Relaxed surfaces of ScZr4N (C2/c)

Miller indices refer to the conventional cell with roughly a = 14.4 Å, b = 5.6 Å, c = 6.2 Å, beta = 104.2°. A slab's termination, or an adsorbate's site, needn't be the most stable one. Unless it was free, the lattice is the bulk crystal's, which may come from another functional.

A (100) slab with H added as an adsorbate (HN8Sc8Zr32), relaxed in r2SCAN with the first 26 atoms held:
49
Lattice="6.2044 0 0 0 11.2111 0 0 0 29.0332" pbc="T T F"
Sc 1.537 5.23 6.403
Sc 4.64 5.981 6.403
Zr 2.394 2.432 7.824
Zr 5.554 3.268 7.786
Zr 2.452 7.943 7.786
Zr 5.496 8.78 7.824
Zr 0.297 0.41 9.142
Zr 3.413 5.19 9.127
Zr 0.31 6.021 9.127
Zr 3.4 10.801 9.142
N 2.214 1.386 9.731
N 5.316 9.825 9.731
N 5.335 4.199 9.792
N 2.233 7.012 9.792
Zr 4.129 2.404 10.401
Zr 1.033 3.196 10.424
Zr 4.135 8.015 10.424
Zr 1.027 8.807 10.401
Zr 2.048 0.403 11.788
Zr 5.146 5.181 11.819
Zr 2.044 6.031 11.819
Zr 5.15 10.808 11.788
Sc 6.015 2.317 13.267
Sc 2.912 3.249 13.267
Sc 6.015 7.962 13.267
Sc 2.912 8.894 13.267
Zr 3.776 0.408 14.739
Zr 0.678 5.184 14.72
Zr 3.777 6.036 14.725
Zr 0.679 10.805 14.739
Zr 1.692 2.406 16.127
Zr 4.788 3.201 16.111
Zr 1.687 8.012 16.114
Zr 4.796 8.809 16.123
N 0.487 4.202 16.743
N 3.609 1.39 16.792
N 3.598 7.02 16.762
N 0.499 9.831 16.809
Zr 5.524 0.412 17.383
Zr 2.416 5.185 17.416
Zr 5.519 6.026 17.417
Zr 2.427 10.805 17.373
Zr 3.422 2.41 18.71
Zr 0.279 3.25 18.741
Zr 0.335 8.787 18.713
Zr 3.355 7.913 18.771
Sc 4.3 5.175 20.141
Sc 1.209 5.98 20.111
H 1.696 8.011 20.129

A (100) slab with H added as an adsorbate (HN8Sc8Zr32), relaxed in r2SCAN with the first 26 atoms held:
49
Lattice="6.2044 0 0 0 11.2111 0 0 0 29.0332" pbc="T T F"
Sc 1.537 5.23 6.403
Sc 4.64 5.981 6.403
Zr 2.394 2.432 7.824
Zr 5.554 3.268 7.786
Zr 2.452 7.943 7.786
Zr 5.496 8.78 7.824
Zr 0.297 0.41 9.142
Zr 3.413 5.19 9.127
Zr 0.31 6.021 9.127
Zr 3.4 10.801 9.142
N 2.214 1.386 9.731
N 5.316 9.825 9.731
N 5.335 4.199 9.792
N 2.233 7.012 9.792
Zr 4.129 2.404 10.401
Zr 1.033 3.196 10.424
Zr 4.135 8.015 10.424
Zr 1.027 8.807 10.401
Zr 2.048 0.403 11.788
Zr 5.146 5.181 11.819
Zr 2.044 6.031 11.819
Zr 5.15 10.808 11.788
Sc 6.015 2.317 13.267
Sc 2.912 3.249 13.267
Sc 6.015 7.962 13.267
Sc 2.912 8.894 13.267
Zr 3.782 0.399 14.746
Zr 0.677 5.174 14.716
Zr 3.785 6.029 14.712
Zr 0.671 10.808 14.747
Zr 1.69 2.397 16.122
Zr 4.788 3.198 16.108
Zr 1.689 8.009 16.106
Zr 4.799 8.805 16.133
N 3.592 7.01 16.741
N 3.611 1.376 16.802
N 0.486 4.176 16.754
N 0.508 9.818 16.799
Zr 5.524 0.396 17.402
Zr 2.416 5.184 17.402
Zr 5.519 6.022 17.399
Zr 2.418 10.794 17.388
Zr 3.41 2.423 18.687
Zr 3.387 7.953 18.744
Zr 0.343 8.774 18.716
Zr 0.249 3.322 18.803
Sc 4.354 5.17 20.11
Sc 1.216 5.94 20.131
H 6.202 4.336 20.657

A (100) slab with H added as an adsorbate (HN8Sc8Zr32), relaxed in r2SCAN with the first 26 atoms held:
49
Lattice="6.2044 0 0 0 11.2111 0 0 0 29.0332" pbc="T T F"
Sc 1.537 5.23 6.403
Sc 4.64 5.981 6.403
Zr 2.394 2.432 7.824
Zr 5.554 3.268 7.786
Zr 2.452 7.943 7.786
Zr 5.496 8.78 7.824
Zr 0.297 0.41 9.142
Zr 3.413 5.19 9.127
Zr 0.31 6.021 9.127
Zr 3.4 10.801 9.142
N 2.214 1.386 9.731
N 5.316 9.825 9.731
N 5.335 4.199 9.792
N 2.233 7.012 9.792
Zr 4.129 2.404 10.401
Zr 1.033 3.196 10.424
Zr 4.135 8.015 10.424
Zr 1.027 8.807 10.401
Zr 2.048 0.403 11.788
Zr 5.146 5.181 11.819
Zr 2.044 6.031 11.819
Zr 5.15 10.808 11.788
Sc 6.015 2.317 13.267
Sc 2.912 3.249 13.267
Sc 6.015 7.962 13.267
Sc 2.912 8.894 13.267
Zr 0.683 5.182 14.709
Zr 3.779 6.037 14.711
Zr 0.68 10.816 14.747
Zr 3.776 0.405 14.762
Zr 1.703 2.408 16.147
Zr 4.794 3.194 16.095
Zr 1.693 8.028 16.1
Zr 4.809 8.815 16.135
N 0.486 4.208 16.747
N 3.595 7.02 16.735
N 3.624 1.378 16.827
N 0.506 9.838 16.807
Zr 2.412 5.203 17.401
Zr 5.513 6.02 17.393
Zr 2.414 10.807 17.395
Zr 5.535 0.423 17.457
Zr 3.415 2.481 18.718
Zr 0.222 3.229 18.733
Zr 3.372 7.945 18.744
Zr 0.337 8.744 18.708
H 5.213 1.555 19.214
Sc 4.292 5.26 20.126
Sc 1.201 5.971 20.138
